Relaxed surfaces of CuAl3P2Se2 (P-4m2)

Miller indices refer to the conventional cell with roughly a = 3.9 Å, c = 11.2 Å. A slab's termination, or an adsorbate's site, needn't be the most stable one. Unless it was free, the lattice is the bulk crystal's, which may come from another functional.

A (001) slab (3 Al, 1 Cu, 2 P and 2 Se atoms), relaxed in r2SCAN with the first 4 atoms held:
8
Lattice="3.8905 0 0 0 3.8905 0 0 0 23.8569" pbc="T T F"
Al 1.945 1.945 9.917
P 0 1.945 11.27
Al 0 0 12.635
P 1.945 0 14.001
Cu 0 0 7.275
Se 1.945 0 8.382
Al 1.945 1.945 15.427
Se 0 1.945 16.787
